Relaxed structures: AuSnSb

In AuSnSb, every Sn atom was replaced by Ge or Pd. Each began in the structure of AuSnSb, and the atoms and the lattice relaxed within its symmetry.

AuSnSb (P213), relaxed in OFR2 (VASP):
{"group": "P2_13", "cell": {"a": 6.638}, "sites": [["Au", "4a", 0.0009, 0.4991, 0.5009], ["Sb", "4a", 0.1277, 0.8723, 0.3723], ["Sn", "4a", 0.1213, 0.6213, 0.8787]]}

AuGeSb (P213), relaxed in r2SCAN (our DFT code):
{"group": "P2_13", "cell": {"a": 6.439}, "sites": [["Au", "4a", 0.0129, 0.4871, 0.5129], ["Ge", "4a", 0.1179, 0.6179, 0.8821], ["Sb", "4a", 0.1221, 0.8779, 0.3779]]}

AuGeSb (P213), relaxed in OFR2 (VASP):
{"group": "P2_13", "cell": {"a": 6.389}, "sites": [["Au", "4a", 0.0132, 0.4868, 0.5132], ["Ge", "4a", 0.1181, 0.6181, 0.8819], ["Sb", "4a", 0.1229, 0.8771, 0.3771]]}

AuGeSb (P213), relaxed in HSE06 (our DFT code):
{"group": "P2_13", "cell": {"a": 6.418}, "sites": [["Au", "4a", 0.0124, 0.4876, 0.5124], ["Ge", "4a", 0.1178, 0.6178, 0.8822], ["Sb", "4a", 0.123, 0.877, 0.377]]}

AuPdSb (P213), relaxed in PBEsol (our DFT code):
{"group": "P2_13", "cell": {"a": 6.254}, "sites": [["Au", "4a", 0.0166, 0.0166, 0.0166], ["Pd", "4a", 0.2321, 0.7321, 0.7679], ["Sb", "4a", 0.0112, 0.9888, 0.4888]]}

AuPdSb (P213), relaxed in OFR2 (VASP):
{"group": "P2_13", "cell": {"a": 6.26}, "sites": [["Au", "4a", 0.0198, 0.0198, 0.0198], ["Pd", "4a", 0.2282, 0.7282, 0.7718], ["Sb", "4a", 0.0134, 0.9866, 0.4866]]}

AuPdSb (P213), relaxed in HSE06 (our DFT code):
{"group": "P2_13", "cell": {"a": 6.284}, "sites": [["Au", "4a", 0.0189, 0.0189, 0.0189], ["Pd", "4a", 0.2303, 0.7303, 0.7697], ["Sb", "4a", 0.0112, 0.9888, 0.4888]]}

AuGeSb (P213), held on the lattice of AuSnSb, relaxed in r2SCAN (our DFT code):
{"group": "P2_13", "cell": {"a": 6.688}, "sites": [["Au", "4a", 0.0118, 0.4882, 0.5118], ["Ge", "4a", 0.1163, 0.6163, 0.8837], ["Sb", "4a", 0.1213, 0.8787, 0.3787]]}

AuGeSb (P213), held on the lattice of AuSnSb, relaxed in OFR2 (VASP):
{"group": "P2_13", "cell": {"a": 6.638}, "sites": [["Au", "4a", 0.0122, 0.4878, 0.5122], ["Ge", "4a", 0.1165, 0.6165, 0.8835], ["Sb", "4a", 0.1223, 0.8777, 0.3777]]}

AuGeSb (P213), held on the lattice of AuSnSb, relaxed in HSE06 (our DFT code):
{"group": "P2_13", "cell": {"a": 6.663}, "sites": [["Au", "4a", 0.0112, 0.4888, 0.5112], ["Ge", "4a", 0.116, 0.616, 0.884], ["Sb", "4a", 0.1226, 0.8774, 0.3774]]}
